Relaxed surfaces of CuZn2InSe4 (I-42m)

Miller indices refer to the conventional cell with roughly a = 5.8 Å, c = 11.6 Å. A slab's termination, or an adsorbate's site, needn't be the most stable one. Unless it was free, the lattice is the bulk crystal's, which may come from another functional.

A (101) slab with O added as an adsorbate (4 Cu, 4 In, 1 O, 16 Se and 8 Zn atoms), relaxed in r2SCAN with the first 21 atoms held:
33
Lattice="5.7345 0 0 0 12.8476 0 0 0 24.6032" pbc="T T F"
Se 4.282 4.535 6.299
Se 1.462 10.774 6.32
Cu 0.01 12.379 6.863
Zn 3.1 3.074 7.603
Se 1.588 7.12 7.694
Zn 0.337 9.137 7.689
Se 4.216 0.832 7.865
In 5.627 5.257 8.314
In 2.78 11.565 8.427
Se 1.373 3.215 9.214
Se 4.28 9.563 9.21
Zn 5.713 1.268 9.805
Zn 2.781 7.611 9.765
Se 4.223 5.779 10.484
Se 1.307 12.181 10.497
Cu 2.806 3.903 11.04
Cu 5.673 10.25 11.064
Se 4.174 1.971 11.606
Se 1.356 8.373 11.619
Zn 2.845 0.037 12.298
Zn 5.649 6.541 12.339
Se 4.231 10.951 12.828
Se 1.393 4.607 12.876
O 1.449 12.651 13.664
In 5.474 2.77 13.753
In 2.811 8.927 13.772
Zn 0.433 11 14.159
Zn 3.106 5.201 14.424
Se 4.503 7.099 14.406
Se 0.922 0.837 15.071
Cu 2.662 2.162 15.485
Se 1.403 9.645 15.73
Se 4.249 3.672 15.886

A (101) slab with O added as an adsorbate (4 Cu, 4 In, 1 O, 16 Se and 8 Zn atoms), relaxed in r2SCAN with the first 21 atoms held:
33
Lattice="5.7345 0 0 0 12.8476 0 0 0 24.6032" pbc="T T F"
Se 4.282 4.535 6.299
Se 1.462 10.774 6.32
Cu 0.01 12.379 6.863
Zn 3.1 3.074 7.603
Se 1.588 7.12 7.694
Zn 0.337 9.137 7.689
Se 4.216 0.832 7.865
In 5.627 5.257 8.314
In 2.78 11.565 8.427
Se 1.373 3.215 9.214
Se 4.28 9.563 9.21
Zn 5.713 1.268 9.805
Zn 2.781 7.611 9.765
Se 4.223 5.779 10.484
Se 1.307 12.181 10.497
Cu 2.806 3.903 11.04
Cu 5.673 10.25 11.064
Se 4.174 1.971 11.606
Se 1.356 8.373 11.619
Zn 2.845 0.037 12.298
Zn 5.649 6.541 12.339
Se 4.131 10.88 12.771
Se 1.437 4.573 12.904
In 5.716 2.502 13.689
In 2.742 8.827 13.818
Se 1.586 0.534 14.335
O 4.677 11.702 14.267
Zn 3.264 4.967 14.399
Se 4.487 7.018 14.404
Zn 0.542 11.152 15.016
Cu 3.131 1.859 15.247
Se 4.535 3.48 15.812
Se 1.7 9.486 16.012

A (101) slab with O added as an adsorbate (4 Cu, 4 In, 1 O, 16 Se and 8 Zn atoms), relaxed in r2SCAN with the first 21 atoms held:
33
Lattice="5.7345 0 0 0 12.8476 0 0 0 24.6032" pbc="T T F"
Se 4.282 4.535 6.299
Se 1.462 10.774 6.32
Cu 0.01 12.379 6.863
Zn 3.1 3.074 7.603
Se 1.588 7.12 7.694
Zn 0.337 9.137 7.689
Se 4.216 0.832 7.865
In 5.627 5.257 8.314
In 2.78 11.565 8.427
Se 1.373 3.215 9.214
Se 4.28 9.563 9.21
Zn 5.713 1.268 9.805
Zn 2.781 7.611 9.765
Se 4.223 5.779 10.484
Se 1.307 12.181 10.497
Cu 2.806 3.903 11.04
Cu 5.673 10.25 11.064
Se 4.174 1.971 11.606
Se 1.356 8.373 11.619
Zn 2.845 0.037 12.298
Zn 5.649 6.541 12.339
Se 4.219 10.91 12.812
Se 1.382 4.571 12.891
In 5.488 2.712 13.758
In 2.717 8.948 13.784
O 2.376 0.36 14.191
Zn 3.102 5.131 14.449
Se 4.426 7.093 14.389
Zn 0.057 11.144 14.541
Se 0.749 0.648 15.04
Cu 3.231 1.767 15.056
Se 1.401 9.752 15.78
Se 4.19 3.577 15.9

A (101) slab with O added as an adsorbate (4 Cu, 4 In, 1 O, 16 Se and 8 Zn atoms), relaxed in r2SCAN with the first 21 atoms held:
33
Lattice="5.7345 0 0 0 12.8476 0 0 0 24.6032" pbc="T T F"
Se 4.282 4.535 6.299
Se 1.462 10.774 6.32
Cu 0.01 12.379 6.863
Zn 3.1 3.074 7.603
Se 1.588 7.12 7.694
Zn 0.337 9.137 7.689
Se 4.216 0.832 7.865
In 5.627 5.257 8.314
In 2.78 11.565 8.427
Se 1.373 3.215 9.214
Se 4.28 9.563 9.21
Zn 5.713 1.268 9.805
Zn 2.781 7.611 9.765
Se 4.223 5.779 10.484
Se 1.307 12.181 10.497
Cu 2.806 3.903 11.04
Cu 5.673 10.25 11.064
Se 4.174 1.971 11.606
Se 1.356 8.373 11.619
Zn 2.845 0.037 12.298
Zn 5.649 6.541 12.339
Se 1.324 4.555 12.835
Se 4.259 10.95 12.896
O 3.929 6.615 13.433
In 5.613 2.592 13.679
In 3.212 8.579 13.669
Zn 3.246 5.041 14.15
Se 1.415 0.531 14.292
Zn 0.419 11.135 14.274
Se 5.555 7.877 15.029
Cu 2.913 1.925 15.239
Se 1.51 9.501 15.579
Se 4.322 3.594 15.722

A (101) slab with O added as an adsorbate (4 Cu, 4 In, 1 O, 16 Se and 8 Zn atoms), relaxed in r2SCAN with the first 21 atoms held:
33
Lattice="5.7345 0 0 0 12.8476 0 0 0 24.6032" pbc="T T F"
Se 4.282 4.535 6.299
Se 1.462 10.774 6.32
Cu 0.01 12.379 6.863
Zn 3.1 3.074 7.603
Se 1.588 7.12 7.694
Zn 0.337 9.137 7.689
Se 4.216 0.832 7.865
In 5.627 5.257 8.314
In 2.78 11.565 8.427
Se 1.373 3.215 9.214
Se 4.28 9.563 9.21
Zn 5.713 1.268 9.805
Zn 2.781 7.611 9.765
Se 4.223 5.779 10.484
Se 1.307 12.181 10.497
Cu 2.806 3.903 11.04
Cu 5.673 10.25 11.064
Se 4.174 1.971 11.606
Se 1.356 8.373 11.619
Zn 2.845 0.037 12.298
Zn 5.649 6.541 12.339
Se 1.436 4.626 12.853
Se 4.235 10.925 12.881
In 0.003 2.59 13.605
In 2.771 8.879 13.792
Se 1.358 0.437 14.223
Se 4.448 6.997 14.417
Zn 0.223 11.056 14.496
Zn 2.979 5.129 14.608
Cu 2.493 1.901 15.495
O 5.322 3.317 15.482
Se 1.41 9.598 15.799
Se 3.727 3.577 16.302

A (101) slab with S added as an adsorbate (4 Cu, 4 In, 1 S, 16 Se and 8 Zn atoms), relaxed in r2SCAN with the first 21 atoms held:
33
Lattice="5.7345 0 0 0 12.8476 0 0 0 24.6032" pbc="T T F"
Se 4.282 4.535 6.299
Se 1.462 10.774 6.32
Cu 0.01 12.379 6.863
Zn 3.1 3.074 7.603
Se 1.588 7.12 7.694
Zn 0.337 9.137 7.689
Se 4.216 0.832 7.865
In 5.627 5.257 8.314
In 2.78 11.565 8.427
Se 1.373 3.215 9.214
Se 4.28 9.563 9.21
Zn 5.713 1.268 9.805
Zn 2.781 7.611 9.765
Se 4.223 5.779 10.484
Se 1.307 12.181 10.497
Cu 2.806 3.903 11.04
Cu 5.673 10.25 11.064
Se 4.174 1.971 11.606
Se 1.356 8.373 11.619
Zn 2.845 0.037 12.298
Zn 5.649 6.541 12.339
Se 1.394 4.613 12.889
Se 4.382 10.993 12.864
In 5.614 2.638 13.679
In 2.884 9.023 13.668
Se 1.35 0.612 14.203
Se 4.389 7.009 14.412
Zn 3.166 4.917 14.469
Zn 5.615 11.598 14.913
Cu 3.263 0.926 15.587
Se 4.146 3.127 15.736
Se 1.966 10.293 15.855
S 3.705 11.786 16.37

A (101) slab with S added as an adsorbate (4 Cu, 4 In, 1 S, 16 Se and 8 Zn atoms), relaxed in r2SCAN with the first 21 atoms held:
33
Lattice="5.7345 0 0 0 12.8476 0 0 0 24.6032" pbc="T T F"
Se 4.282 4.535 6.299
Se 1.462 10.774 6.32
Cu 0.01 12.379 6.863
Zn 3.1 3.074 7.603
Se 1.588 7.12 7.694
Zn 0.337 9.137 7.689
Se 4.216 0.832 7.865
In 5.627 5.257 8.314
In 2.78 11.565 8.427
Se 1.373 3.215 9.214
Se 4.28 9.563 9.21
Zn 5.713 1.268 9.805
Zn 2.781 7.611 9.765
Se 4.223 5.779 10.484
Se 1.307 12.181 10.497
Cu 2.806 3.903 11.04
Cu 5.673 10.25 11.064
Se 4.174 1.971 11.606
Se 1.356 8.373 11.619
Zn 2.845 0.037 12.298
Zn 5.649 6.541 12.339
Se 4.242 10.959 12.843
Se 1.427 4.59 12.901
In 5.658 2.586 13.676
In 2.755 8.922 13.796
Se 1.355 0.459 14.253
Zn 3.239 5.027 14.406
Se 4.483 7.047 14.395
Zn 5.505 11.474 14.794
Cu 2.852 1.777 15.284
Se 4.332 3.374 15.78
Se 2.152 9.798 16.156
S 5.701 10.127 16.492

A (101) slab with S added as an adsorbate (4 Cu, 4 In, 1 S, 16 Se and 8 Zn atoms), relaxed in r2SCAN with the first 21 atoms held:
33
Lattice="5.7345 0 0 0 12.8476 0 0 0 24.6032" pbc="T T F"
Se 4.282 4.535 6.299
Se 1.462 10.774 6.32
Cu 0.01 12.379 6.863
Zn 3.1 3.074 7.603
Se 1.588 7.12 7.694
Zn 0.337 9.137 7.689
Se 4.216 0.832 7.865
In 5.627 5.257 8.314
In 2.78 11.565 8.427
Se 1.373 3.215 9.214
Se 4.28 9.563 9.21
Zn 5.713 1.268 9.805
Zn 2.781 7.611 9.765
Se 4.223 5.779 10.484
Se 1.307 12.181 10.497
Cu 2.806 3.903 11.04
Cu 5.673 10.25 11.064
Se 4.174 1.971 11.606
Se 1.356 8.373 11.619
Zn 2.845 0.037 12.298
Zn 5.649 6.541 12.339
Se 1.409 4.589 12.883
Se 4.263 10.962 12.894
In 5.73 2.508 13.592
In 2.773 8.917 13.799
Se 1.531 0.559 14.366
Zn 3.169 5.069 14.435
Se 4.468 7.032 14.434
Zn 0.291 11.237 14.479
Se 4.087 3.114 15.595
Se 1.376 9.659 15.761
Cu 1.727 2.383 15.926
S 0.253 3.701 16.76

A (101) slab (4 Cu, 4 In, 16 Se and 8 Zn atoms), relaxed in r2SCAN with the first 21 atoms held:
32
Lattice="5.7345 0 0 0 12.8476 0 0 0 24.6032" pbc="T T F"
Se 4.282 4.535 6.299
Se 1.462 10.774 6.32
Cu 0.01 12.379 6.863
Zn 3.1 3.074 7.603
Se 1.588 7.12 7.694
Zn 0.337 9.137 7.689
Se 4.216 0.832 7.865
In 5.627 5.257 8.314
In 2.78 11.565 8.427
Se 1.373 3.215 9.214
Se 4.28 9.563 9.21
Zn 5.713 1.268 9.805
Zn 2.781 7.611 9.765
Se 4.223 5.779 10.484
Se 1.307 12.181 10.497
Cu 2.806 3.903 11.04
Cu 5.673 10.25 11.064
Se 4.174 1.971 11.606
Se 1.356 8.373 11.619
Zn 2.845 0.037 12.298
Zn 5.649 6.541 12.339
Se 1.411 4.585 12.897
Se 4.243 10.94 12.893
In 5.636 2.589 13.677
In 2.759 8.896 13.793
Se 1.352 0.485 14.241
Zn 3.204 5.017 14.413
Se 4.455 7.033 14.409
Zn 0.235 11.094 14.507
Cu 2.87 1.795 15.254
Se 4.331 3.39 15.791
Se 1.417 9.627 15.805

A (101) slab (4 Cu, 4 In, 16 Se and 8 Zn atoms), relaxed in HSE06+D4 with the first 21 atoms held:
32
Lattice="5.7345 0 0 0 12.8476 0 0 0 24.6032" pbc="T T F"
Se 4.282 4.535 6.299
Se 1.462 10.774 6.32
Cu 0.01 12.379 6.863
Zn 3.1 3.074 7.603
Se 1.588 7.12 7.694
Zn 0.337 9.137 7.689
Se 4.216 0.832 7.865
In 5.627 5.257 8.314
In 2.78 11.565 8.427
Se 1.373 3.215 9.214
Se 4.28 9.563 9.21
Zn 5.713 1.268 9.805
Zn 2.781 7.611 9.765
Se 4.223 5.779 10.484
Se 1.307 12.181 10.497
Cu 2.806 3.903 11.04
Cu 5.673 10.25 11.064
Se 4.174 1.971 11.606
Se 1.356 8.373 11.619
Zn 2.845 0.037 12.298
Zn 5.649 6.541 12.339
Se 1.404 4.596 12.889
Se 4.218 10.94 12.877
In 5.652 2.603 13.628
In 2.757 8.904 13.757
Se 1.324 0.496 14.204
Zn 3.207 5.044 14.395
Se 4.452 7.066 14.395
Zn 0.219 11.102 14.478
Cu 2.877 1.761 15.245
Se 4.358 3.385 15.724
Se 1.413 9.619 15.761

A (101) slab with O added as an adsorbate (4 Cu, 4 In, 1 O, 16 Se and 8 Zn atoms), relaxed in HSE06+D4 with the first 21 atoms held:
33
Lattice="5.7345 0 0 0 12.8476 0 0 0 24.6032" pbc="T T F"
Se 4.282 4.535 6.299
Se 1.462 10.774 6.32
Cu 0.01 12.379 6.863
Zn 3.1 3.074 7.603
Se 1.588 7.12 7.694
Zn 0.337 9.137 7.689
Se 4.216 0.832 7.865
In 5.627 5.257 8.314
In 2.78 11.565 8.427
Se 1.373 3.215 9.214
Se 4.28 9.563 9.21
Zn 5.713 1.268 9.805
Zn 2.781 7.611 9.765
Se 4.223 5.779 10.484
Se 1.307 12.181 10.497
Cu 2.806 3.903 11.04
Cu 5.673 10.25 11.064
Se 4.174 1.971 11.606
Se 1.356 8.373 11.619
Zn 2.845 0.037 12.298
Zn 5.649 6.541 12.339
Se 1.313 4.555 12.826
Se 4.231 10.94 12.888
O 3.904 6.634 13.409
In 5.618 2.598 13.634
In 3.195 8.579 13.606
Zn 3.237 5.057 14.13
Zn 0.415 11.12 14.235
Se 1.377 0.535 14.254
Se 5.556 7.865 14.979
Cu 2.895 1.901 15.239
Se 1.519 9.463 15.509
Se 4.339 3.578 15.662

A (101) slab with S added as an adsorbate (4 Cu, 4 In, 1 S, 16 Se and 8 Zn atoms), relaxed in HSE06+D4 with the first 21 atoms held:
33
Lattice="5.7345 0 0 0 12.8476 0 0 0 24.6032" pbc="T T F"
Se 4.282 4.535 6.299
Se 1.462 10.774 6.32
Cu 0.01 12.379 6.863
Zn 3.1 3.074 7.603
Se 1.588 7.12 7.694
Zn 0.337 9.137 7.689
Se 4.216 0.832 7.865
In 5.627 5.257 8.314
In 2.78 11.565 8.427
Se 1.373 3.215 9.214
Se 4.28 9.563 9.21
Zn 5.713 1.268 9.805
Zn 2.781 7.611 9.765
Se 4.223 5.779 10.484
Se 1.307 12.181 10.497
Cu 2.806 3.903 11.04
Cu 5.673 10.25 11.064
Se 4.174 1.971 11.606
Se 1.356 8.373 11.619
Zn 2.845 0.037 12.298
Zn 5.649 6.541 12.339
Se 4.356 10.994 12.841
Se 1.377 4.613 12.882
In 5.614 2.643 13.649
In 2.888 9.023 13.62
Se 1.312 0.605 14.164
Zn 3.156 4.942 14.448
Se 4.38 7.041 14.393
Zn 5.596 11.589 14.867
Cu 3.224 0.96 15.549
Se 4.16 3.15 15.687
Se 1.977 10.294 15.792
S 3.666 11.744 16.308
